Relaxed structures from a DFT study of interstitial O near the interface of amorphous SiO2 on amorphous InGaZnO4

They can include metastable forms and reference structures, such as a clean host or a free molecule. Learned potentials proposed many of the starting structures, and made any amorphous part.

A periodic cell (Ga20In20O151Si35Zn20, charge -2), relaxed in r2SCAN:
246
Lattice="11 0 0 0 11 0 0 0 26.3236" pbc="T T T"
O 6.885 4.605 0.061
O 7.578 9.989 0.145
Si 9.268 10.126 0.149
O 4.727 10.261 0.093
O 6.614 1.932 0.448
O 10.85 3.357 0.487
Zn 0.448 5.611 0.516
O 1.527 7.447 0.501
O 9.637 0.58 0.597
Zn 8.989 2.339 0.645
O 4.64 3.875 0.567
Ga 6.26 0.194 0.725
O 2.455 2.362 0.677
O 2.059 10.377 0.756
In 5.437 5.852 0.991
O 9.547 6.035 1.028
O 6.625 7.553 1.21
O 9.963 9.043 1.174
Zn 3.042 3.871 1.927
In 8.63 7.563 1.922
Ga 0.897 8.687 1.855
In 1.871 0.983 2.122
O 1.257 4.809 2.222
O 8.931 3.334 2.34
Ga 10.772 3.56 2.368
O 6.05 10.789 2.493
Zn 4.624 9.363 2.643
O 4.341 5.436 2.731
O 2.727 8.444 2.804
O 10.984 7.489 3.101
O 0.723 10.227 3.115
O 0.447 2.034 3.217
O 5.986 2.844 3.228
O 3.489 10.925 3.277
O 3.162 2.555 3.448
Zn 7.837 2.442 3.506
Zn 3.662 6.994 3.743
O 8.164 8.55 3.705
Ga 5.569 4.521 3.81
Zn 0.827 5.859 3.843
O 7.019 5.658 3.911
Zn 7.379 10.28 3.864
In 4.99 1.202 3.986
Ga 2.245 9.819 4.094
O 8.539 0.799 4.274
O 5.136 8.239 4.257
O 10.446 4.54 4.446
In 10.646 0.657 4.581
In 9.99 8.2 4.782
Zn 6.84 7.405 4.881
O 2.415 6.179 4.978
Ga 2.551 2.245 5.148
In 8.521 4.93 5.208
O 6.142 10.91 5.281
O 1.731 0.605 5.376
O 4.784 4.614 5.48
O 7.318 3.209 5.639
O 2.631 9.05 5.69
O 10.527 9.902 5.747
O 4.24 1.896 5.921
O 8.628 6.937 5.851
Zn 5.027 9.338 5.935
O 0.203 7.078 6.145
Zn 10.884 3.676 6.179
O 10.127 1.886 6.278
O 1.885 3.572 6.311
Ga 3.167 4.999 6.294
In 7.933 1.254 6.35
Ga 1.928 7.535 6.489
Ga 5.675 3.541 6.739
O 6.21 7.952 6.921
In 1.975 10.523 7.211
O 9.45 4.768 7.277
O 3.074 6.424 7.455
Ga 9.97 6.629 7.469
O 8.122 10.538 7.535
Ga 4.51 0.981 7.626
O 6.138 1.845 7.609
Zn 10.007 9.863 7.611
O 4.25 10.156 7.554
O 6.548 4.934 7.739
O 4.012 3.922 7.915
Ga 7.504 8.83 7.88
O 2.759 1.262 8.244
O 1.62 8.655 8.19
Zn 10.399 1.71 8.28
Zn 5.574 6.61 8.29
O 9.206 8.143 8.281
O 0.307 0.013 8.44
O 8.511 2.227 8.438
Ga 2.412 3.048 8.444
Ga 8.001 4.048 8.54
O 0.59 3.245 8.811
O 0.349 6.181 8.773
Ga 6.861 1.453 9.379
In 2.272 6.978 9.391
O 4.361 7.63 9.497
Ga 10.777 4.691 9.641
O 6.828 9.045 9.601
O 5.066 0.703 9.685
In 4.752 9.617 9.688
Zn 4.892 4.136 9.813
O 6.661 3.277 9.922
O 8.94 4.897 9.924
Zn 0.941 9.653 9.932
O 3.175 3.059 10.255
O 6.235 6.033 10.472
O 3.433 5.595 10.591
O 2.853 10.121 10.733
O 7.699 0.681 10.849
In 8.375 9.601 10.846
O 10.325 10.305 10.832
In 3.168 1.132 10.924
O 1.376 8.018 11.094
Ga 7.909 5.827 11.204
O 0.518 4.978 11.325
Ga 4.752 6.734 11.316
O 9.775 2.521 11.416
Zn 2.354 4.27 11.514
O 8.957 7.277 11.652
Ga 10.578 0.891 11.77
In 7.74 2.679 11.764
O 1.279 1.582 11.931
O 4.74 8.485 12.057
O 5.723 2.51 12.35
In 0.135 6.902 12.339
Zn 10.562 3.842 12.613
O 7.636 4.641 12.601
In 2.682 8.941 12.702
O 7.558 9.457 12.771
O 3.607 1.112 13.028
O 4.553 5.707 13.088
O 9.926 0.06 13.365
O 2.176 6.867 13.397
Si 5.107 1.534 13.523
O 2.43 4.166 13.453
Zn 8.498 7.894 13.523
Ga 5.746 9.198 13.511
O 5.927 0.127 13.638
Zn 7.906 0.217 13.563
O 10.256 5.502 13.67
O 10.388 8.395 13.676
O 1.361 10.162 13.762
In 5.959 4.215 13.879
Si 3.098 5.617 13.896
In 1.892 2.019 13.95
O 8.204 2.084 13.976
O 10.846 2.679 14.14
Si 10.817 9.893 14.118
O 6.654 7.776 14.405
O 4.069 9.226 14.508
O 5.092 2.529 14.773
Si 9.441 2.531 14.949
Si 9.742 5.434 15.2
O 8.646 6.637 15.42
O 9.045 4.009 15.503
O 6.335 5.311 15.519
O 3.388 5.641 15.491
Si 6.994 6.735 15.62
O 10.333 10.033 15.676
O 2.136 2.034 15.929
Si 4.047 9.706 16.071
O 9.684 1.544 16.203
O 10.993 5.622 16.189
O 5.373 10.607 16.267
O 2.737 10.537 16.504
O 7.885 10.736 16.535
Si 9.486 0.003 16.65
Si 3.575 5.12 17.018
O 6.636 7.406 17.044
Si 2.476 1.035 17.116
O 4.407 3.759 17.065
O 4.207 8.476 17.095
Si 6.492 0.192 17.254
O 6.317 1.796 17.374
O 2.084 4.931 17.645
Si 0.554 5.456 17.684
Si 4.977 2.543 17.935
Si 5.244 7.514 17.875
O 3.793 1.439 17.995
O 4.431 6.129 17.964
O 1.26 1 18.18
O 9.961 10.753 18.165
O 0.521 6.953 18.316
O 10.611 4.474 18.562
O 6.384 10.569 18.745
Si 10.948 0.698 19.045
O 5.721 8.096 19.319
O 10.079 2.023 19.367
O 5.399 3.095 19.404
O 2.562 8.048 19.635
Si 1.115 7.322 19.762
Si 10.39 3.524 19.867
Si 5.808 9.621 19.915
O 4.268 9.936 20.327
O 3.186 4.025 20.401
O 0.372 10.959 20.404
O 0.132 8.339 20.547
O 1.304 5.951 20.576
O 0.758 3.412 20.712
Si 4.764 3.858 20.668
O 9.231 4.092 20.843
O 5.324 5.369 20.861
Si 3.304 8.77 20.892
Si 1.833 4.525 21.11
Si 0.598 9.681 21.349
O 6.657 9.813 21.262
O 4.069 7.622 21.748
O 2.155 9.492 21.767
O 5.024 3.024 22.021
Si 5.074 6.397 22.088
O 6.525 6.999 22.406
O 7.602 3.001 22.55
Si 8.94 3.918 22.453
O 2.044 4.713 22.679
O 10.781 9.868 22.7
Si 6.7 10.381 22.807
O 6.052 0.858 22.927
O 8.926 8.042 22.92
Si 6.162 2.462 23.034
O 8.521 5.402 23.079
O 8.285 10.595 23.098
O 10.241 3.407 23.204
Si 7.868 6.879 23.267
O 4.466 5.553 23.354
Si 9.415 9.508 23.446
O 6.019 9.374 23.842
Si 3.021 4.998 23.915
O 5.81 2.972 24.53
O 3.082 3.606 24.741
O 0.834 2.335 24.759
O 2.442 6.249 24.776
Si 10.595 3.431 24.931
O 7.531 6.956 24.861
O 3.005 0.811 25.02
O 10.812 5.1 25.031
O 2.844 9.011 25.049
O 9.715 9.547 25.019
O 8.941 3.192 25.232
Si 2.317 2.287 25.378
In 8.708 5.285 25.638
Si 2.754 7.521 25.735
In 6.148 8.476 25.662
Si 3.138 10.412 25.861
Si 5.949 3.276 26.12
O 4.307 7.293 26.247

A periodic cell (Ga20In20O151Si35Zn20), relaxed in r2SCAN:
246
Lattice="11 0 0 0 11 0 0 0 26.3236" pbc="T T T"
O 6.919 4.547 0.001
Si 9.341 10.015 0.115
O 7.653 9.938 0.191
O 9.799 0.481 0.428
O 6.811 1.903 0.427
O 2.118 2.931 0.529
O 4.671 3.72 0.544
O 1.545 7.508 0.533
Zn 9.02 2.147 0.574
Zn 0.478 5.756 0.62
Ga 6.354 0.173 0.745
In 5.422 5.797 0.903
O 2.312 10.576 0.856
O 9.566 5.987 0.987
O 0.856 2.339 1.054
O 6.686 7.439 1.128
O 10.005 8.973 1.198
In 8.64 7.502 1.955
Ga 0.865 8.629 2
Zn 3.049 3.982 2.086
O 9.229 3.069 2.242
In 1.876 0.952 2.314
O 1.147 4.802 2.284
O 6.039 10.77 2.491
O 4.37 5.411 2.688
Zn 4.6 9.373 2.766
Ga 10.88 3.513 2.866
O 2.642 8.423 2.893
O 10.886 7.425 3.141
O 6.064 2.827 3.178
O 0.718 10.241 3.155
O 3.196 2.481 3.345
O 3.511 10.874 3.44
Zn 7.919 2.442 3.459
O 8.143 8.524 3.707
O 0.679 2.095 3.788
Ga 5.621 4.497 3.799
Zn 3.651 6.97 3.782
O 7.072 5.622 3.899
Zn 7.384 10.268 3.884
In 5.032 1.212 4.024
Zn 0.755 5.885 4.019
Ga 2.214 9.809 4.242
O 8.576 0.78 4.26
O 5.137 8.184 4.264
O 10.376 4.474 4.509
In 10.627 0.554 4.776
Zn 6.822 7.37 4.912
In 9.912 8.148 4.853
O 2.433 6.078 4.958
Ga 2.419 2.165 5.074
O 6.153 10.881 5.296
O 4.793 4.572 5.447
In 8.444 4.9 5.367
O 1.765 0.442 5.462
O 7.295 3.143 5.604
O 2.692 8.92 5.748
O 10.638 9.759 5.821
O 4.16 1.871 5.867
O 8.574 6.913 5.896
Zn 5.008 9.287 5.981
O 0.187 6.932 6.108
O 1.859 3.509 6.288
Zn 10.863 3.6 6.346
Ga 3.169 4.921 6.302
In 7.894 1.216 6.387
O 10.076 1.814 6.388
Ga 1.889 7.464 6.545
Ga 5.661 3.526 6.753
O 6.203 7.923 6.949
O 9.44 4.729 7.308
In 2.009 10.427 7.314
O 8.202 10.444 7.423
O 3.005 6.324 7.476
Ga 9.999 6.573 7.532
Ga 4.461 0.977 7.584
O 6.094 1.823 7.603
O 4.251 10.144 7.582
O 6.589 4.915 7.69
Zn 10.058 9.768 7.692
O 4.003 3.859 7.887
Ga 7.518 8.802 7.89
O 2.733 1.23 8.239
O 1.545 8.565 8.191
O 9.206 8.073 8.304
Zn 10.324 1.616 8.404
Ga 2.367 3.004 8.422
Zn 5.666 6.602 8.394
O 8.445 2.19 8.483
O 0.314 10.959 8.509
Ga 7.958 4.014 8.615
O 0.532 3.211 8.755
O 0.36 6.118 8.793
Ga 6.767 1.47 9.433
In 2.281 6.935 9.423
O 4.343 7.631 9.497
O 6.841 9.103 9.594
O 5.013 0.71 9.714
Ga 10.774 4.638 9.678
In 4.756 9.615 9.743
Zn 4.808 4.087 9.83
O 6.595 3.304 9.934
O 8.94 4.882 9.944
Zn 0.912 9.639 10.025
O 3.095 3.041 10.23
O 6.297 6.136 10.431
O 3.499 5.548 10.592
O 2.828 10.11 10.744
O 7.65 0.703 10.866
In 3.133 1.125 10.95
In 8.341 9.645 10.913
O 10.296 10.326 10.888
O 1.382 7.993 11.096
Ga 7.932 5.85 11.225
O 0.541 4.967 11.331
Ga 4.787 6.735 11.325
O 9.767 2.515 11.417
Zn 2.368 4.263 11.539
O 8.968 7.304 11.669
Ga 10.572 0.897 11.846
In 7.735 2.665 11.813
O 1.27 1.599 11.966
O 4.765 8.508 12.039
O 5.71 2.522 12.361
In 0.133 6.91 12.354
Zn 10.571 3.836 12.61
O 7.607 4.647 12.588
In 2.699 8.938 12.726
O 7.579 9.485 12.844
O 3.602 1.112 13.039
O 4.577 5.732 13.083
O 9.924 0.067 13.435
O 2.191 6.873 13.394
Si 5.1 1.541 13.534
O 2.464 4.175 13.469
Ga 5.759 9.204 13.523
O 10.224 5.501 13.633
Zn 8.512 7.901 13.553
O 5.93 0.143 13.659
Zn 7.907 0.218 13.748
O 10.407 8.397 13.708
O 1.371 10.169 13.757
In 5.954 4.22 13.899
Si 3.123 5.634 13.898
In 1.909 2.034 13.986
O 8.218 2.118 14.015
O 10.863 2.697 14.14
Si 10.839 9.893 14.154
O 6.636 7.752 14.395
O 4.081 9.228 14.501
O 5.073 2.535 14.784
Si 9.471 2.564 14.974
Si 9.761 5.466 15.181
O 8.655 6.658 15.405
O 9.1 4.041 15.543
O 6.363 5.295 15.542
O 3.433 5.662 15.488
Si 7.001 6.731 15.618
O 10.39 10.039 15.724
O 2.094 2.026 15.97
O 0.055 5.715 16.101
Si 4.061 9.704 16.067
O 9.736 1.569 16.216
O 5.388 10.604 16.269
O 7.907 10.79 16.431
O 2.748 10.528 16.493
Si 9.513 0.029 16.649
Si 3.599 5.139 17.017
O 6.662 7.411 17.042
Si 2.472 1.01 17.132
O 4.396 3.758 17.078
O 4.229 8.467 17.077
Si 6.526 0.206 17.218
O 6.32 1.804 17.375
O 2.096 4.982 17.628
Si 0.589 5.566 17.605
Si 4.969 2.535 17.932
Si 5.269 7.52 17.867
O 3.795 1.424 17.996
O 4.458 6.133 17.975
O 1.279 0.922 18.224
O 0.583 7.071 18.22
O 9.908 10.802 18.191
O 10.585 4.624 18.468
O 6.514 10.556 18.703
Si 10.919 0.745 19.046
O 10.11 2.13 19.264
O 5.743 8.114 19.31
O 5.367 3.079 19.417
O 2.615 8.229 19.527
Si 10.349 3.646 19.732
Si 1.19 7.464 19.651
Si 5.904 9.641 19.878
O 4.384 10.041 20.301
O 3.14 3.997 20.448
O 0.246 0.081 20.477
O 1.443 6.1 20.465
O 0.193 8.441 20.469
O 0.656 3.619 20.67
Si 4.727 3.857 20.662
O 9.104 4.162 20.659
O 5.274 5.381 20.817
Si 3.353 8.91 20.806
Si 1.808 4.654 21.049
O 6.769 9.793 21.227
Si 0.62 9.764 21.319
O 4.074 7.72 21.658
O 2.203 9.65 21.671
O 5.003 3.043 22.034
Si 5.051 6.475 21.987
Si 8.826 3.991 22.242
O 6.527 7.006 22.321
O 7.579 3.013 22.504
O 1.935 4.877 22.642
O 10.861 9.812 22.727
O 8.939 8.028 22.832
Si 6.787 10.359 22.765
O 6.1 0.825 22.854
Si 6.148 2.425 22.988
O 10.178 3.484 22.958
O 8.518 5.412 23.015
O 8.366 10.595 23.108
Si 7.854 6.901 23.193
O 4.421 5.682 23.279
Si 9.466 9.459 23.416
Si 2.968 5.191 23.826
O 6.127 9.334 23.802
O 5.848 2.867 24.522
Si 10.613 3.482 24.519
O 0.824 2.407 24.624
O 3.091 3.772 24.628
O 2.41 6.428 24.721
O 7.555 6.921 24.798
O 9.717 9.359 25.002
O 3.069 1.039 25.128
O 2.855 9.164 25.119
Si 2.313 2.484 25.226
O 10.957 4.951 25.156
O 9.202 3.171 25.298
In 8.726 5.281 25.599
In 6.208 8.476 25.64
Si 2.762 7.646 25.742
Si 3.259 10.569 25.891
Si 6.008 3.194 26.1
O 4.31 7.337 26.243
O 4.871 10.372 26.257

A periodic cell (Ga20In20O151Si35Zn20, charge -1, net moment 1 μB), relaxed in r2SCAN:
246
Lattice="11 0 0 0 11 0 0 0 26.3236" pbc="T T T"
O 7.637 9.966 0.146
Si 9.326 10.084 0.055
O 9.744 0.583 0.247
O 6.75 1.91 0.423
O 4.686 3.793 0.545
O 1.576 7.474 0.503
Zn 0.487 5.757 0.599
Ga 6.311 0.172 0.712
Zn 8.963 2.188 0.726
O 2.301 2.481 0.66
O 2.176 10.396 0.753
O 9.593 6.095 0.931
In 5.45 5.805 0.956
O 6.69 7.472 1.147
O 10.02 9.099 1.165
In 8.686 7.604 1.9
Ga 0.955 8.712 1.907
Zn 3.018 3.868 1.958
In 1.993 0.963 2.119
O 9.014 3.357 2.234
O 1.082 4.712 2.202
O 6.065 10.777 2.463
O 0.094 1.718 2.556
O 4.295 5.408 2.677
Zn 4.654 9.355 2.71
O 2.726 8.432 2.833
Ga 10.72 3.587 2.939
O 10.942 7.493 3.061
O 0.779 10.216 3.133
O 5.972 2.864 3.177
O 3.545 10.888 3.307
O 3.134 2.468 3.37
Zn 7.838 2.561 3.498
O 8.162 8.58 3.66
Ga 5.542 4.531 3.802
Zn 3.648 6.979 3.769
Zn 7.427 10.341 3.836
O 6.98 5.67 3.928
Zn 0.782 5.926 3.889
In 4.992 1.229 4.018
O 8.565 0.883 4.204
Ga 2.267 9.846 4.173
O 5.129 8.215 4.265
O 0.663 2.696 4.419
O 10.22 4.745 4.448
In 10.673 0.687 4.584
In 9.961 8.206 4.782
Zn 6.836 7.455 4.859
O 2.395 6.105 4.951
Ga 2.423 2.256 5.124
O 6.166 10.914 5.26
O 1.78 0.488 5.374
In 8.338 5.016 5.432
O 4.757 4.596 5.464
O 7.284 3.182 5.574
O 2.691 8.981 5.709
O 10.495 9.914 5.713
O 4.159 1.908 5.892
O 8.573 7.039 5.888
Zn 5.027 9.332 5.963
Zn 10.835 3.63 6.124
O 0.194 7.069 6.117
In 7.918 1.241 6.337
Ga 3.163 4.986 6.324
O 10.047 1.828 6.353
O 1.888 3.584 6.482
Ga 1.911 7.527 6.523
Ga 5.654 3.548 6.751
O 6.192 7.962 6.951
O 9.482 4.782 7.282
In 2.002 10.499 7.25
O 3.057 6.413 7.458
Ga 10.019 6.645 7.512
O 8.121 10.525 7.509
Ga 4.48 1.014 7.619
O 6.123 1.849 7.576
O 6.645 4.959 7.627
Zn 10.007 9.883 7.59
O 4.247 10.182 7.555
O 4.071 3.915 7.932
Ga 7.522 8.82 7.881
O 1.592 8.631 8.18
O 2.74 1.268 8.259
Zn 10.367 1.695 8.336
O 9.234 8.153 8.298
Ga 2.373 3.061 8.407
Zn 5.645 6.62 8.352
O 0.311 10.997 8.448
O 8.476 2.234 8.475
Ga 7.987 4.046 8.584
O 0.378 6.159 8.778
O 0.555 3.203 8.882
Ga 6.83 1.478 9.381
In 2.284 6.982 9.407
O 4.351 7.651 9.495
O 6.834 9.064 9.598
O 5.049 0.732 9.672
Ga 10.777 4.678 9.657
In 4.762 9.638 9.698
Zn 4.835 4.112 9.844
O 6.624 3.317 9.907
O 8.941 4.926 9.924
Zn 0.912 9.661 9.948
O 3.126 3.076 10.234
O 6.26 6.098 10.419
O 3.457 5.593 10.594
O 2.843 10.13 10.716
O 10.306 10.34 10.844
O 7.666 0.709 10.853
In 3.122 1.147 10.897
In 8.36 9.638 10.861
O 1.37 8.032 11.086
Ga 7.913 5.864 11.202
O 0.516 5.003 11.333
Ga 4.767 6.755 11.306
O 9.754 2.543 11.423
Zn 2.34 4.282 11.514
O 8.955 7.313 11.651
Ga 10.562 0.917 11.79
In 7.724 2.696 11.771
O 1.261 1.61 11.935
O 4.751 8.512 12.039
O 5.707 2.537 12.339
In 0.129 6.925 12.339
Zn 10.557 3.859 12.61
O 7.604 4.669 12.579
In 2.687 8.96 12.69
O 7.562 9.491 12.792
O 3.593 1.126 13.001
O 4.562 5.737 13.075
O 9.92 0.083 13.386
O 2.44 4.185 13.449
O 2.178 6.887 13.386
Si 5.088 1.552 13.505
Zn 8.5 7.92 13.525
Ga 5.749 9.217 13.504
O 5.916 0.152 13.635
Zn 7.897 0.243 13.614
O 10.222 5.521 13.645
O 10.392 8.415 13.68
O 1.363 10.183 13.741
In 1.894 2.037 13.947
In 5.944 4.231 13.876
Si 3.105 5.64 13.881
O 8.199 2.12 13.989
O 10.848 2.704 14.14
Si 10.825 9.913 14.117
O 6.649 7.779 14.389
O 4.071 9.229 14.492
O 5.062 2.543 14.758
Si 9.447 2.559 14.955
Si 9.742 5.462 15.184
O 8.648 6.661 15.421
O 9.066 4.036 15.524
O 6.344 5.315 15.517
O 3.406 5.655 15.476
Si 6.995 6.745 15.607
O 10.368 10.052 15.684
O 2.107 2.03 15.931
O 0.026 5.674 16.131
Si 4.045 9.701 16.055
O 9.694 1.564 16.204
O 5.374 10.596 16.261
O 2.734 10.529 16.484
O 7.894 10.751 16.477
Si 9.495 0.018 16.634
Si 3.587 5.122 16.997
O 6.635 7.418 17.03
Si 2.467 1.021 17.103
O 4.41 3.756 17.055
O 4.2 8.469 17.078
Si 6.506 0.187 17.224
O 6.318 1.79 17.361
O 2.092 4.933 17.62
Si 0.579 5.501 17.623
Si 4.97 2.529 17.911
Si 5.242 7.513 17.856
O 3.788 1.427 17.974
O 4.436 6.125 17.957
O 1.268 0.964 18.189
O 9.934 10.768 18.162
O 0.574 6.994 18.262
O 10.596 4.543 18.495
O 6.444 10.554 18.716
Si 10.931 0.711 19.027
O 10.082 2.064 19.297
O 5.719 8.09 19.304
O 5.372 3.067 19.396
O 2.61 8.114 19.584
Si 1.17 7.376 19.7
Si 10.355 3.574 19.767
Si 5.86 9.614 19.885
O 4.338 9.974 20.331
O 0.307 0.016 20.429
O 3.141 3.97 20.422
O 1.378 6.015 20.533
O 0.175 8.38 20.485
O 0.674 3.51 20.689
Si 4.726 3.827 20.65
O 9.137 4.113 20.712
O 5.27 5.347 20.825
Si 3.34 8.82 20.855
Si 1.805 4.566 21.079
O 6.732 9.771 21.227
Si 0.617 9.712 21.314
O 4.072 7.649 21.72
O 2.185 9.56 21.709
O 5 2.999 22.011
Si 5.043 6.394 22.038
Si 8.85 3.943 22.298
O 6.518 6.934 22.364
O 7.571 2.997 22.529
O 1.959 4.739 22.668
O 10.827 9.814 22.696
O 8.921 8.009 22.807
Si 6.758 10.339 22.765
O 6.082 0.809 22.868
Si 6.134 2.409 22.998
O 10.179 3.398 23.029
O 8.555 5.384 23.041
O 8.339 10.576 23.081
Si 7.866 6.866 23.211
O 4.42 5.555 23.302
Si 9.44 9.444 23.391
O 6.1 9.317 23.802
Si 2.975 5.04 23.875
O 5.817 2.874 24.517
Si 10.61 3.42 24.602
O 3.045 3.647 24.706
O 2.425 6.303 24.738
O 0.791 2.339 24.805
O 7.579 6.922 24.811
O 3.023 0.876 25.037
O 2.883 9.041 25.026
O 9.698 9.356 24.972
O 10.965 4.918 25.162
Si 2.316 2.336 25.374
O 9.193 3.166 25.384
In 8.743 5.268 25.622
In 6.203 8.455 25.64
Si 2.79 7.551 25.71
Si 3.207 10.443 25.828
Si 5.994 3.222 26.093
O 4.34 7.278 26.208
O 6.921 4.563 26.3
O 4.81 10.299 26.3

A periodic cell (Ga20In20O151Si35Zn20, net moment 2 μB), relaxed in r2SCAN:
246
Lattice="11 0 0 0 11 0 0 0 26.3236" pbc="T T T"
O 6.988 4.544 0.091
O 7.584 9.941 0.177
O 4.709 10.274 0.165
O 6.652 1.897 0.448
O 4.699 3.88 0.525
O 1.591 7.495 0.544
Zn 0.516 5.788 0.596
Ga 6.276 0.174 0.732
Zn 9.352 2.149 0.686
O 2.446 2.51 0.657
O 2.041 10.419 0.805
In 5.513 5.828 0.974
O 9.619 6.074 1.004
O 6.756 7.475 1.159
O 10.01 9.176 1.169
O 0.246 2.296 1.393
Zn 3.094 3.95 1.927
In 8.736 7.637 1.925
Ga 0.955 8.846 1.858
In 1.846 1.089 2.171
O 1.185 4.815 2.233
O 9.131 3.17 2.31
O 6.063 10.832 2.515
Zn 4.576 9.449 2.647
O 4.35 5.475 2.702
Ga 10.873 3.558 2.868
O 2.663 8.531 2.869
O 10.947 7.595 3.079
O 6.034 2.908 3.207
O 0.72 10.404 3.159
O 3.477 10.983 3.295
O 3.197 2.584 3.369
Zn 7.853 2.451 3.469
Zn 3.652 7.051 3.732
O 8.173 8.592 3.712
Ga 5.567 4.568 3.817
Zn 0.806 5.991 3.842
O 7.04 5.67 3.928
Zn 7.362 10.315 3.902
In 4.983 1.277 3.957
O 0.694 2.26 3.978
O 5.143 8.278 4.212
Ga 2.233 9.931 4.2
O 8.578 0.825 4.29
O 10.379 4.623 4.474
In 10.654 0.612 4.761
In 9.957 8.203 4.827
O 2.414 6.174 4.94
Zn 6.829 7.437 4.855
Ga 2.387 2.265 5.042
In 8.435 4.963 5.346
O 6.113 10.976 5.304
O 1.834 0.506 5.476
O 4.792 4.676 5.483
O 7.282 3.194 5.661
O 2.699 9.003 5.715
O 4.184 1.99 5.839
O 10.666 9.825 5.821
O 8.595 6.98 5.9
Zn 4.998 9.318 5.936
O 0.191 7.026 6.129
Zn 10.872 3.673 6.224
O 1.867 3.578 6.344
Ga 3.153 4.996 6.285
In 7.86 1.25 6.383
O 10.076 1.879 6.397
Ga 1.911 7.521 6.471
Ga 5.639 3.569 6.754
O 6.195 7.955 6.914
O 9.442 4.765 7.296
In 2.02 10.475 7.299
Ga 4.462 1.003 7.429
O 3.02 6.411 7.449
O 8.199 10.473 7.395
Ga 9.992 6.624 7.513
O 4.282 10.181 7.569
O 6.071 1.84 7.663
O 6.573 4.941 7.73
Zn 10.055 9.819 7.668
Ga 7.519 8.824 7.847
O 4.01 3.929 7.901
O 2.797 1.259 8.245
O 1.556 8.639 8.21
Zn 5.636 6.635 8.346
O 9.211 8.127 8.324
Zn 10.336 1.692 8.37
Ga 2.388 3.038 8.407
O 0.311 0.028 8.498
O 8.453 2.211 8.496
Ga 7.972 4.039 8.59
O 0.561 3.222 8.806
O 0.352 6.156 8.789
In 2.277 6.962 9.391
Ga 6.736 1.471 9.473
O 4.346 7.654 9.485
O 6.845 9.116 9.557
Ga 10.78 4.667 9.664
In 4.758 9.635 9.723
Zn 4.829 4.132 9.801
O 5.055 0.684 9.883
O 8.94 4.889 9.946
O 6.612 3.307 9.962
Zn 0.927 9.633 9.977
O 3.13 3.062 10.228
O 6.275 6.133 10.431
O 3.473 5.585 10.579
O 2.807 10.118 10.729
O 10.309 10.324 10.819
O 7.707 0.712 10.893
In 3.15 1.133 10.917
In 8.378 9.556 10.86
O 1.371 8.008 11.088
Ga 7.922 5.877 11.198
O 0.541 4.984 11.328
Ga 4.768 6.753 11.309
O 9.805 2.533 11.395
Zn 2.374 4.271 11.518
O 8.963 7.331 11.64
Ga 10.589 0.898 11.787
In 7.786 2.729 11.792
O 1.283 1.591 11.948
O 4.751 8.51 12.042
O 5.76 2.533 12.392
In 0.147 6.903 12.354
Zn 10.625 3.833 12.619
O 7.619 4.692 12.586
In 2.691 8.953 12.71
O 7.558 9.469 12.781
O 3.618 1.117 13.023
O 4.561 5.726 13.071
O 9.923 0.056 13.358
O 2.184 6.875 13.388
Si 5.111 1.524 13.525
O 2.444 4.17 13.452
Zn 8.509 7.911 13.547
Ga 5.747 9.199 13.522
Zn 7.913 0.231 13.579
O 10.233 5.5 13.637
O 5.939 0.134 13.666
O 10.401 8.401 13.676
O 1.363 10.182 13.749
In 5.965 4.261 13.873
Si 3.107 5.625 13.891
In 1.903 2.003 13.97
O 8.222 2.108 13.966
O 10.859 2.675 14.142
Si 10.825 9.9 14.122
O 6.658 7.772 14.401
O 4.071 9.222 14.499
O 5.087 2.56 14.751
Si 9.454 2.543 14.957
Si 9.756 5.447 15.182
O 8.659 6.65 15.407
O 9.068 4.024 15.508
O 6.354 5.312 15.53
O 3.421 5.641 15.478
Si 7.008 6.741 15.626
O 10.342 10.041 15.674
O 2.118 1.999 15.95
O 0.037 5.652 16.125
Si 4.045 9.682 16.073
O 9.686 1.546 16.201
O 5.367 10.588 16.274
O 2.73 10.501 16.5
O 7.882 10.74 16.494
Si 9.481 0.004 16.645
O 4.403 3.732 17.048
Si 3.597 5.111 17.006
O 6.656 7.409 17.049
Si 2.466 0.99 17.131
O 4.214 8.439 17.075
Si 6.497 0.178 17.245
O 6.306 1.782 17.362
O 2.101 4.938 17.623
Si 0.579 5.485 17.629
Si 4.963 2.518 17.93
Si 5.257 7.499 17.874
O 3.787 1.409 17.992
O 4.462 6.103 17.96
O 1.268 0.925 18.213
O 9.934 10.745 18.163
O 0.541 6.975 18.269
O 10.606 4.506 18.481
O 6.431 10.553 18.738
Si 10.924 0.681 19.047
O 10.085 2.042 19.297
O 5.717 8.092 19.318
O 5.363 3.067 19.404
O 2.569 8.115 19.572
Si 1.141 7.359 19.707
Si 10.368 3.551 19.766
Si 5.828 9.619 19.905
O 4.293 9.972 20.304
O 3.15 3.954 20.481
O 1.377 5.995 20.526
O 0.144 8.35 20.506
O 0.267 10.984 20.454
O 0.687 3.49 20.687
Si 4.74 3.826 20.671
O 9.151 4.095 20.704
O 5.273 5.354 20.811
Si 3.302 8.819 20.843
Si 1.8 4.556 21.104
Si 0.581 9.68 21.34
O 6.662 9.789 21.268
O 4.045 7.649 21.696
O 2.153 9.544 21.718
O 5.06 3.009 22.024
Si 5.023 6.403 22.018
Si 8.869 3.912 22.29
O 6.484 6.956 22.367
O 7.638 2.906 22.516
O 1.931 4.762 22.696
O 8.896 7.939 22.746
O 10.793 9.766 22.729
Si 6.711 10.334 22.815
O 6.071 0.815 22.96
Si 6.179 2.417 23.026
O 10.222 3.434 23.025
O 8.497 5.333 23.022
O 8.302 10.503 23.119
Si 7.838 6.815 23.191
O 4.405 5.566 23.282
Si 9.395 9.353 23.381
Si 2.985 5.035 23.88
O 6.018 9.33 23.852
O 5.892 2.973 24.52
Si 10.641 3.472 24.598
O 3.101 3.617 24.666
O 0.824 2.394 24.823
O 2.462 6.271 24.805
O 7.56 6.88 24.797
O 9.585 9.143 24.968
O 3 0.845 25.081
O 2.859 9.042 25.09
O 10.977 4.976 25.164
Si 2.351 2.341 25.363
O 9.227 3.207 25.384
In 8.76 5.286 25.659
In 6.213 8.427 25.651
Si 2.807 7.543 25.753
Si 3.137 10.435 25.915
Si 6.02 3.245 26.117
O 9.67 0.526 26.216
O 4.361 7.298 26.258
Si 9.265 10.028 26.295
